Relaxed crystal structures

Y4As3Se (I4/mmm), relaxed in r2SCAN:
{"group": "I4/mmm", "cell": {"a": 5.805, "c": 11.609}, "sites": [["Y", "4c", 0, 0.5, 0], ["Y", "4e", 0, 0, 0.2453], ["As", "2a", 0, 0, 0], ["As", "4d", 0, 0.5, 0.25], ["Se", "2b", 0, 0, 0.5]]}

Sc4AsS3 (R-3m), relaxed in r2SCAN:
{"group": "R-3m", "cell": {"a": 3.743, "c": 36.363}, "sites": [["Sc", "6c", 0, 0, 0.3765], ["Sc", "6c", 0, 0, 0.1269], ["As", "3a", 0, 0, 0], ["S", "6c", 0, 0, 0.248], ["S", "3b", 0, 0, 0.5]]}
